Relaxed structures from a DFT study of P on Si's site in SiO2 (P3221)

They can include metastable forms and reference structures, such as a clean host or a free molecule. Learned potentials proposed many of the starting structures, and made any amorphous part.

A periodic cell (O96PSi47, charge -1), relaxed in HSE06:
144
Lattice="-12.2981 4.2602 0 -2.4596 -12.7805 0 7.3788 4.2602 10.8321" pbc="T T T"
Si -6.134 -10.507 0.005
Si -3.648 -6.267 0.007
Si -1.159 -1.997 0.021
Si -8.737 -6.332 0.149
P -13.411 -6.259 0.153
O -10.541 -6.347 0.256
O -7.048 -6.171 0.462
O -2.165 -6.022 0.596
O -4.617 -1.723 0.64
O -4.724 -10.202 0.709
O -9.539 -1.705 0.696
O -12.005 2.519 0.662
O -7.117 2.505 0.677
O -2.347 -11.185 0.957
O -12.008 -2.491 1.122
O -9.554 1.692 1.126
O -4.677 1.72 1.139
O -4.611 -6.715 1.207
O -7.071 -2.454 1.16
O -2.169 -2.471 1.185
Si -6.145 -6.519 1.727
Si -3.683 -10.807 1.771
O -8.921 -6.832 1.801
Si -10.543 -6.644 1.835
Si -1.164 -6.505 1.761
Si -3.639 -2.258 1.804
Si -8.523 -2.248 1.821
Si -10.978 2.011 1.796
Si -6.098 2.014 1.825
O -11.386 -7.914 2.406
O -1.696 -7.866 2.429
O -9.041 -3.63 2.446
O -4.166 -3.648 2.406
O -1.769 0.612 2.432
O -6.49 -7.887 2.529
O 0.781 -3.608 2.459
O -6.618 0.643 2.489
O -3.439 -9.732 2.941
O -10.921 -5.42 2.859
O -1.091 -5.379 2.913
O -6.115 -5.336 2.856
O 1.463 -1.11 2.924
O -8.442 -1.159 3.008
O -3.592 -1.172 2.995
O -5.971 3.135 2.969
Si -5.119 -4.288 3.544
Si -7.489 -8.507 3.621
Si -2.575 -8.545 3.593
Si -9.998 -4.302 3.558
Si -0.154 -4.265 3.591
Si -7.523 -0.01 3.649
Si -2.655 -0.024 3.618
Si -9.875 4.275 3.566
O -10.945 -3.174 4.223
O 1.48 1.149 4.212
O -3.555 -7.482 4.298
O -5.972 -3.124 4.265
O -1.094 -3.146 4.256
O -8.482 1.101 4.305
O -3.585 1.093 4.294
O -8.424 -7.458 4.402
O -1.592 -9.138 4.723
O -4.174 -4.969 4.663
O -9.079 -4.927 4.731
O 0.787 -4.919 4.723
O -1.684 -0.644 4.744
O -6.57 -0.627 4.794
O -8.999 3.62 4.76
O -4.11 3.597 4.774
Si -8.518 -6.251 5.448
Si -3.638 -6.297 5.388
Si 1.295 -6.303 5.369
Si -6.054 -2.015 5.431
Si -1.173 -2.018 5.405
Si -3.624 2.228 5.44
Si 1.363 2.26 5.374
Si -8.555 2.233 5.45
O -2.179 -6.023 6.017
O -9.546 -1.812 6.012
O 0.279 -1.758 6.037
O -7.073 -5.929 6.084
O -4.623 -1.758 6.113
O -7.113 2.422 6.133
O -2.158 2.452 6.064
O 2.801 2.501 6.054
O 0.285 -6.755 6.539
O 0.327 1.777 6.511
O -4.632 -6.71 6.592
O -7.086 -2.515 6.567
O -2.173 -2.527 6.557
O 2.701 -2.503 6.586
O -4.628 1.745 6.607
O -7.043 6.08 6.646
Si -1.166 -6.494 7.186
Si -6.077 -6.434 7.248
Si -8.546 -2.267 7.192
Si 1.252 -2.223 7.236
Si -1.114 1.992 7.204
Si 3.779 2.028 7.243
Si -3.588 -2.225 7.265
Si -6.07 1.975 7.277
O -1.661 -7.88 7.838
O 3.241 -7.893 7.871
O -4.122 -3.585 7.937
O 0.684 -3.544 7.942
O -1.577 0.625 7.885
O 3.272 0.648 7.886
O -4.146 4.968 7.893
O -6.545 0.614 7.997
O -1.108 -5.378 8.336
O 3.799 -5.369 8.311
O 1.354 -1.051 8.324
O -1.047 3.141 8.339
O -6.008 -5.306 8.399
O -3.44 -1.083 8.371
O -5.985 3.149 8.377
O 3.805 3.157 8.394
Si 2.31 -8.508 9.035
Si 2.306 0.027 9.023
Si -5.05 4.278 9.035
Si -0.131 4.283 8.998
Si -5.067 -4.187 9.09
Si -0.253 -4.221 9.078
Si -7.57 -0.036 9.064
Si -2.455 -0.023 9.091
O -1.064 5.428 9.637
O 1.394 -7.367 9.689
O 3.792 -3.152 9.698
O -6.012 -3.031 9.725
O -3.423 1.122 9.707
O 1.398 1.187 9.665
O -6.001 5.376 9.727
O -1.263 -3.231 9.798
O -4.192 -4.891 10.236
O 0.721 -4.895 10.175
O -1.433 -0.601 10.175
O 3.229 -0.635 10.163
O -4.091 3.626 10.152
O 5.703 3.625 10.176
O 0.789 3.672 10.174
O -6.742 -0.737 10.266
Si -3.577 2.256 10.829
Si 1.307 2.294 10.826
Si -1.17 6.512 10.828

A periodic cell (O96PSi47, net moment 1 μB), relaxed in HSE06:
144
Lattice="-12.2981 4.2602 0 -2.4596 -12.7805 0 7.3788 4.2602 10.8321" pbc="T T T"
Si -6.091 -10.559 0.003
Si -8.546 -6.267 0
Si -3.607 -6.253 0.007
P -1.299 -2.228 0.01
Si -6.046 -1.98 0.004
Si -8.581 2.244 0.013
O -12.031 -6.05 0.649
O -9.535 -1.719 0.639
O -4.588 -1.737 0.647
O -12.153 2.353 0.591
O -4.654 -10.277 0.665
O -7.099 -6.006 0.656
O -2.163 -6.003 0.671
O -7.156 2.477 0.719
O -2.204 -11.048 1.142
O -9.56 -6.771 1.145
O -9.657 1.756 1.109
O -4.667 1.75 1.143
O -4.629 -6.735 1.153
O -7.073 -2.468 1.15
O -11.989 -2.45 1.153
O -2.091 -2.154 1.479
Si -3.644 -10.784 1.814
Si -11.01 -6.532 1.799
Si -6.078 -6.497 1.803
Si -1.143 -6.513 1.813
Si -8.534 -2.243 1.793
Si -11.1 1.98 1.778
Si -6.098 1.991 1.833
Si -3.651 -2.134 1.9
O -6.586 -7.883 2.442
O -1.633 -7.92 2.421
O -9.063 -3.628 2.421
O -11.531 -7.907 2.451
O -4.138 -3.561 2.466
O 0.753 -3.64 2.502
O -6.588 0.614 2.503
O -1.737 0.644 2.481
O 1.279 -1.091 2.864
O -3.532 -9.65 2.953
O -10.914 -5.406 2.951
O -5.986 -5.372 2.955
O -1.081 -5.426 3.005
O -8.464 -1.147 2.973
O -5.981 3.118 2.979
O -3.737 -1.021 3.066
Si -7.518 -8.503 3.602
Si -2.583 -8.516 3.582
Si -9.977 -4.265 3.59
Si -5.058 -4.231 3.607
Si -7.538 -0.016 3.642
Si -10.051 4.251 3.57
Si -0.152 -4.29 3.668
Si -2.666 0.037 3.651
O -8.472 -7.363 4.214
O -3.503 -7.346 4.19
O 1.334 1.138 4.232
O -1.088 -3.171 4.34
O -10.923 -3.144 4.253
O -6.013 -3.128 4.283
O -8.485 1.118 4.275
O -3.531 1.211 4.316
O -9.03 -4.873 4.748
O -4.091 -4.852 4.736
O -9.145 3.591 4.729
O -1.676 -9.138 4.761
O 0.813 -4.918 4.799
O -1.716 -0.651 4.757
O -6.637 -0.642 4.821
O -4.128 3.702 4.785
Si -8.53 -6.263 5.39
Si 1.313 -6.311 5.436
Si -3.57 -6.238 5.359
Si -6.086 -2.017 5.448
Si -1.176 -2 5.443
Si -8.577 2.253 5.414
Si 1.282 2.252 5.399
Si -3.622 2.333 5.46
O -2.12 -6.015 6.015
O 2.738 2.476 6.043
O -7.079 -6.056 6.052
O -9.535 -1.872 6.106
O -4.63 -1.755 6.078
O 0.279 -1.725 6.078
O -7.129 2.531 6.064
O -2.175 2.566 6.121
O -4.575 -6.74 6.505
O -7.096 6.009 6.523
O 0.3 -6.8 6.592
O -7.064 -2.54 6.62
O -2.168 -2.468 6.623
O 2.731 -2.497 6.587
O -4.653 1.827 6.589
O 0.276 1.763 6.56
Si -6.024 -6.551 7.169
Si -1.161 -6.526 7.206
Si -3.632 -2.238 7.247
Si 1.281 -2.241 7.233
Si -1.161 2.01 7.241
Si 3.759 1.982 7.187
Si -6.11 2.061 7.226
Si -8.515 -2.308 7.276
O 3.245 0.607 7.846
O -3.975 4.782 7.757
O -1.71 -7.892 7.852
O -4.139 -3.622 7.884
O 0.76 -3.626 7.863
O -1.691 0.621 7.858
O -6.604 0.682 7.892
O -8.969 -3.677 8.001
O -5.952 -5.447 8.341
O 3.847 3.102 8.345
O -1.103 -5.399 8.358
O 3.839 -5.385 8.369
O -3.581 -1.112 8.4
O 1.369 -1.131 8.401
O -1.054 3.088 8.434
O -6.014 3.21 8.358
Si -4.978 4.307 8.93
Si -5.073 -4.285 9.017
Si -0.159 -4.275 9.015
Si -7.524 0.005 9.03
Si -2.619 0.013 9.03
Si 2.324 0.005 9.026
Si -0.137 4.26 9.041
Si 2.332 -8.608 9.076
O -5.743 5.66 9.372
O 1.409 -7.47 9.734
O -6.033 -3.172 9.678
O -1.078 -3.142 9.691
O 3.842 -3.131 9.703
O -3.53 1.173 9.675
O 1.412 1.157 9.681
O -1.084 5.382 9.694
O 0.782 -4.942 10.139
O -4.137 -4.892 10.182
O -6.59 -0.653 10.166
O -1.685 -0.631 10.176
O 3.273 -0.617 10.171
O -4.151 3.676 10.167
O 0.832 3.664 10.185
O 5.632 3.448 10.271
Si -6.101 -2.038 10.825
Si -3.611 2.303 10.821

A periodic cell (O96PSi47, charge +1), relaxed in HSE06:
144
Lattice="-12.2981 4.2602 0 -2.4596 -12.7805 0 7.3788 4.2602 10.8321" pbc="T T T"
Si -6.068 -10.527 0.021
Si -3.615 -6.262 0.001
Si -13.442 -6.231 0.004
Si -10.992 -2.018 0.02
O -11.989 -6 0.65
O -7.077 -6.007 0.64
O -2.159 -6.01 0.647
O -4.619 -1.77 0.61
O -12.125 2.463 0.642
O -4.624 -10.263 0.674
O -9.543 -1.761 0.662
O -7.13 2.484 0.682
O -2.166 -2.508 1.071
O -9.636 1.77 1.073
O -2.159 -10.993 1.156
O -9.535 -6.762 1.159
O -4.619 -6.755 1.158
O -12.005 -2.506 1.171
O -7.076 -2.494 1.157
O -4.643 1.772 1.154
Si -3.603 -10.755 1.82
Si -10.986 -6.513 1.804
Si -6.075 -6.508 1.797
Si -1.164 -6.524 1.811
Si -8.529 -2.262 1.814
Si -3.653 -2.25 1.789
Si -11.023 1.995 1.818
Si -6.091 2.004 1.818
O -11.523 -7.893 2.439
O -6.6 -7.886 2.439
O -4.096 -3.639 2.439
O -1.652 0.627 2.444
O -1.693 -7.896 2.456
O -9.041 -3.641 2.462
O 0.744 -3.627 2.453
O -6.579 0.615 2.467
O -3.491 -1.132 2.914
O 1.328 -1.092 2.902
O -3.541 -9.661 2.996
O -10.91 -5.405 2.973
O -5.99 -5.382 2.951
O -1.089 -5.403 2.971
O -8.456 -1.139 2.968
O -6.008 3.129 2.966
Si -7.524 -8.514 3.601
Si -2.611 -8.512 3.631
Si -9.981 -4.263 3.617
Si -5.052 -4.255 3.602
Si -0.158 -4.277 3.637
Si -7.525 -0.001 3.618
Si -2.585 0.013 3.606
Si -10.009 4.28 3.59
O -5.972 -3.093 4.226
O -8.467 1.144 4.242
O 1.363 1.157 4.245
O -8.455 -7.377 4.256
O -3.554 -7.38 4.274
O -10.921 -3.126 4.259
O -1.089 -3.132 4.272
O -3.543 1.129 4.253
O -9.105 3.619 4.746
O -4.12 3.641 4.749
O -1.666 -9.125 4.784
O -9.057 -4.881 4.787
O -4.127 -4.873 4.764
O 0.805 -4.891 4.771
O -6.608 -0.618 4.791
O -1.665 -0.629 4.758
Si -8.533 -6.264 5.415
Si -3.616 -6.251 5.422
Si 1.309 -6.277 5.425
Si -6.067 -2 5.411
Si -1.153 -2.001 5.424
Si -8.553 2.258 5.405
Si -3.617 2.263 5.403
Si 1.298 2.266 5.417
O -4.613 -1.745 6.049
O -7.084 -6.015 6.071
O -2.158 -6.013 6.056
O -9.538 -1.805 6.089
O 0.305 -1.759 6.054
O -7.104 2.529 6.055
O -2.166 2.492 6.055
O 2.757 2.491 6.065
O 0.298 -6.762 6.583
O -4.621 -6.727 6.594
O -7.065 -2.529 6.565
O -2.158 -2.48 6.587
O 2.755 -2.513 6.569
O -4.636 1.799 6.565
O 0.295 1.764 6.574
O -7.073 6.006 6.578
Si -6.073 -6.478 7.231
Si -1.162 -6.519 7.217
Si -8.505 -2.27 7.232
Si 1.302 -2.269 7.216
Si -3.617 -2.237 7.217
Si -6.092 2.031 7.205
Si -1.161 2 7.216
Si 3.764 1.975 7.207
O 0.771 -3.649 7.847
O -1.678 -7.904 7.854
O -8.994 -3.652 7.928
O -4.143 -3.618 7.853
O -1.677 0.623 7.866
O 3.248 0.606 7.867
O -6.595 0.659 7.868
O -4.141 4.939 7.919
O -6.021 -5.363 8.395
O -1.096 -5.409 8.384
O 3.87 -5.402 8.377
O 1.381 -1.16 8.384
O -3.559 -1.123 8.379
O -1.098 3.125 8.373
O 3.869 3.086 8.387
O -6.017 3.166 8.369
Si 2.32 -8.547 9.015
Si -0.147 -4.273 9.015
Si -5.064 -4.228 9.022
Si -7.515 0.016 9.025
Si -2.609 0.002 9.026
Si 2.308 -0.016 9.024
Si -5.039 4.236 9.033
Si -0.155 4.26 9.011
O -6.001 -3.102 9.686
O -1.067 -3.139 9.686
O 3.835 -3.117 9.672
O 1.371 1.129 9.66
O -3.537 1.15 9.675
O -1.085 5.404 9.657
O 1.433 -7.458 9.759
O -6.008 5.396 9.75
O 0.81 -4.923 10.141
O -4.127 -4.866 10.168
O -6.575 -0.594 10.184
O -1.679 -0.632 10.179
O 3.253 -0.615 10.188
O 5.741 3.516 10.189
O -4.15 3.636 10.218
O 0.78 3.634 10.169
Si -1.152 -2.006 10.83
P 6.196 2.212 10.829
Si 1.286 2.251 10.809
Si -1.173 6.526 10.806

A periodic cell (O96PSi47, net moment 1 μB), relaxed in HSE06:
144
Lattice="-12.2981 4.2602 0 -2.4596 -12.7805 0 7.3788 4.2602 10.8321" pbc="T T T"
Si -3.557 -6.303 0.046
Si -10.949 -1.967 0.006
Si -6.044 -2.001 0.023
Si -1.158 -2.009 0.033
Si -8.539 2.24 -0.001
P -13.412 -6.344 0.162
O -11.758 -6.073 0.384
O -2.597 -11.152 0.628
O -7.002 -6.075 0.554
O -2.122 -5.982 0.696
O -9.495 -1.735 0.654
O -4.59 -1.739 0.656
O -12.003 2.509 0.671
O -7.129 2.529 0.704
O -4.881 -10.087 0.816
O -4.739 1.642 1.078
O -9.558 1.713 1.124
O -4.575 -6.765 1.208
O -9.417 -6.738 1.217
O -11.953 -2.462 1.167
O -7.046 -2.464 1.199
O -2.147 -2.508 1.202
Si -3.741 -10.785 1.704
Si -10.928 -6.495 1.728
Si -6.062 -6.535 1.783
Si -1.101 -6.493 1.833
Si -8.514 -2.255 1.822
Si -3.611 -2.27 1.822
Si -10.981 2.003 1.809
Si -6.118 1.968 1.822
O -11.482 -7.85 2.408
O -6.603 -7.894 2.449
O -4.149 -3.662 2.418
O -9.027 -3.649 2.436
O -1.771 0.621 2.387
O -1.612 -7.879 2.463
O -11.492 0.637 2.479
O -6.652 0.6 2.471
O -3.332 -9.769 2.878
O -6.049 -5.389 2.92
O -10.956 -5.341 2.864
O 1.45 -1.124 2.947
O -1.027 -5.402 3.013
O -8.484 -1.172 3.017
O -3.559 -1.182 3.011
O -5.952 3.072 2.983
Si -2.537 -8.568 3.584
Si -7.5 -8.545 3.618
Si -9.985 -4.266 3.578
Si -5.072 -4.294 3.578
Si -0.101 -4.255 3.649
Si -2.625 -0.011 3.599
Si -9.905 4.27 3.59
Si -7.546 -0.03 3.65
O -3.564 -7.505 4.234
O -8.452 -7.443 4.301
O -10.862 -3.108 4.273
O -5.965 -3.15 4.269
O -1.052 -3.128 4.288
O -8.472 1.104 4.311
O -3.555 1.114 4.272
O 1.447 1.123 4.261
O -4.123 -4.972 4.688
O -9.081 -4.948 4.723
O -1.635 -0.608 4.724
O -8.954 3.632 4.73
O -1.612 -9.155 4.766
O 0.856 -4.866 4.794
O -6.587 -0.652 4.785
O -4.081 3.624 4.763
Si -8.529 -6.287 5.42
Si -3.621 -6.344 5.36
Si 1.359 -6.254 5.439
Si -6.046 -2.027 5.42
Si -1.134 -1.975 5.409
Si -3.59 2.243 5.422
Si 1.356 2.245 5.414
Si -8.508 2.253 5.439
O -2.153 -6.114 5.974
O -2.122 2.464 6.041
O -7.075 -5.998 6.05
O -9.504 -1.756 6.134
O -4.599 -1.755 6.064
O 0.316 -1.722 6.056
O -7.06 2.434 6.116
O 2.804 2.49 6.067
O -4.623 -6.759 6.556
O 0.322 -6.742 6.574
O -7.042 -2.541 6.58
O -2.139 -2.457 6.572
O 2.761 -2.452 6.596
O -4.583 1.768 6.599
O 0.343 1.756 6.568
O -7.05 6.026 6.614
Si -6.065 -6.471 7.216
Si -1.154 -6.518 7.171
Si -3.585 -2.211 7.23
Si 1.3 -2.229 7.226
Si -1.111 2.001 7.21
Si 3.789 2.011 7.248
Si -8.475 -2.285 7.261
Si -6.028 1.983 7.271
O -1.623 -7.885 7.874
O -9.003 -3.668 7.888
O -4.095 -3.579 7.905
O 0.774 -3.608 7.87
O -1.611 0.636 7.892
O 3.267 0.636 7.902
O -4.128 4.949 7.896
O -6.485 0.604 7.973
O -5.975 -5.32 8.349
O -1.159 -5.334 8.266
O -1.05 3.145 8.344
O 3.973 -5.46 8.448
O -3.511 -1.073 8.36
O 1.368 -1.114 8.384
O -5.958 3.133 8.397
O 3.837 3.15 8.389
Si 2.335 -8.514 9.044
Si -5.023 -4.224 9.046
Si -0.229 -4.229 8.972
Si -2.566 0.031 9.043
Si 2.341 -0.02 9.048
Si -5.041 4.285 9.045
Si -0.108 4.26 9.014
Si -7.388 -0.081 9.118
O -1.15 -3.079 9.619
O 1.45 -7.328 9.67
O 1.421 1.1 9.741
O -3.495 1.181 9.676
O -6.001 5.389 9.711
O -1.037 5.397 9.667
O 3.966 -3.243 9.811
O -5.932 -3.086 9.761
O 3.29 -0.714 10.148
O -4.123 -4.899 10.188
O 0.618 -4.901 10.161
O -1.645 -0.595 10.211
O 0.813 3.615 10.167
O 5.682 3.613 10.213
O -4.087 3.673 10.193
O -6.403 -0.722 10.259
Si 1.188 -6.243 10.829
Si -1.118 -1.991 10.813

A periodic cell (O96PSi47, charge -1), relaxed in HSE06:
144
Lattice="-12.2981 4.2602 0 -2.4596 -12.7805 0 7.3788 4.2602 10.8321" pbc="T T T"
Si -3.602 -6.263 0.005
P -1.383 -2.386 0.008
Si -6.013 -1.964 0.027
Si -8.596 2.23 0.032
O -4.66 -10.27 0.647
O -12.042 -6.072 0.641
O -9.519 -1.694 0.626
O -12.18 2.297 0.574
O -7.105 -6.005 0.667
O -2.163 -6.035 0.676
O -4.576 -1.706 0.683
O -7.163 2.466 0.729
O -2.217 -11.066 1.121
O -9.567 -6.78 1.134
O -4.631 -6.74 1.147
O -7.068 -2.462 1.149
O -11.967 -2.408 1.136
O -4.671 1.743 1.126
O -9.667 1.756 1.129
O -2.072 -1.988 1.66
Si -3.654 -10.783 1.798
Si -11.016 -6.544 1.79
Si -6.072 -6.495 1.806
Si -1.118 -6.506 1.805
Si -8.531 -2.232 1.782
Si -11.147 1.974 1.75
Si -6.094 1.981 1.831
Si -3.622 -2.074 1.952
O -11.532 -7.916 2.449
O -6.576 -7.885 2.44
O -1.562 -7.933 2.413
O -9.073 -3.619 2.402
O 0.778 -3.644 2.536
O -4.156 -3.519 2.471
O -6.588 0.612 2.515
O -1.774 0.686 2.499
O 1.26 -1.092 2.848
O -3.51 -9.622 2.909
O -10.908 -5.412 2.934
O -5.972 -5.372 2.956
O -1.071 -5.433 3.009
O -8.462 -1.151 2.976
O -5.963 3.109 2.975
O -3.854 -0.968 3.13
Si -2.55 -8.51 3.55
Si -7.508 -8.507 3.598
Si -9.969 -4.272 3.576
Si -5.049 -4.216 3.601
Si -2.698 0.034 3.647
Si -10.066 4.234 3.554
Si -0.141 -4.298 3.677
Si -7.535 -0.024 3.653
O -3.457 -7.317 4.13
O -8.47 -7.367 4.193
O 1.33 1.132 4.22
O -10.921 -3.168 4.254
O -6.027 -3.149 4.306
O -8.481 1.106 4.295
O -3.514 1.229 4.345
O -1.079 -3.207 4.386
O -9.007 -4.881 4.72
O -4.067 -4.837 4.72
O -1.726 -0.668 4.733
O -9.154 3.581 4.715
O -1.682 -9.146 4.752
O 0.825 -4.944 4.805
O -6.643 -0.657 4.834
O -4.12 3.713 4.788
Si -3.549 -6.233 5.32
Si -8.524 -6.273 5.377
Si 1.318 -6.336 5.44
Si -1.174 -1.997 5.438
Si 1.279 2.243 5.387
Si -8.575 2.256 5.418
Si -6.086 -2.029 5.46
Si -3.615 2.349 5.479
O -7.077 -6.082 6.046
O -2.105 -6.022 5.999
O 2.732 2.468 6.03
O -9.53 -1.913 6.112
O -4.63 -1.765 6.09
O 0.281 -1.703 6.072
O -7.13 2.541 6.066
O -2.17 2.586 6.142
O -4.563 -6.764 6.434
O -7.114 5.999 6.48
O 0.3 -6.821 6.593
O -7.057 -2.549 6.639
O 2.73 -2.478 6.596
O -2.155 -2.44 6.639
O -4.655 1.831 6.592
O 0.274 1.757 6.55
Si -6 -6.596 7.14
Si -1.16 -6.53 7.199
Si 1.277 -2.216 7.232
Si -1.152 2.013 7.247
Si 3.761 1.985 7.178
Si -6.106 2.086 7.236
Si -8.513 -2.336 7.293
Si -3.622 -2.229 7.257
O -3.884 4.702 7.679
O 3.244 0.609 7.837
O -1.718 -7.883 7.86
O -4.097 -3.614 7.908
O 0.761 -3.605 7.862
O -1.682 0.62 7.857
O -6.607 0.702 7.897
O -8.949 -3.695 8.029
O -5.87 -5.473 8.286
O -1.101 -5.386 8.334
O 3.843 3.118 8.311
O -5.994 3.238 8.35
O 3.836 -5.382 8.354
O -3.585 -1.094 8.403
O 1.357 -1.104 8.398
O -1.025 3.072 8.452
Si -4.943 4.369 8.875
Si -5.051 -4.307 9.008
Si -0.155 -4.273 9.005
Si -7.522 0 9.021
Si -2.614 0.023 9.031
Si 2.334 0.016 9.028
Si 2.357 -8.655 9.109
Si -0.128 4.258 9.059
O -5.592 5.772 9.203
O 1.416 -7.484 9.716
O -6.027 -3.2 9.66
O 3.84 -3.152 9.711
O -1.07 -3.144 9.692
O -3.512 1.185 9.677
O 1.442 1.173 9.699
O -1.085 5.37 9.711
O 0.779 -4.957 10.121
O -6.583 -0.68 10.142
O -4.123 3.701 10.119
O -4.128 -4.902 10.19
O -1.681 -0.634 10.173
O 3.268 -0.642 10.159
O 0.85 3.675 10.198
O 5.597 3.392 10.297
Si 1.289 -6.32 10.814
Si -6.108 -2.067 10.807
Si -1.165 -2.009 10.831
Si -3.597 2.347 10.795
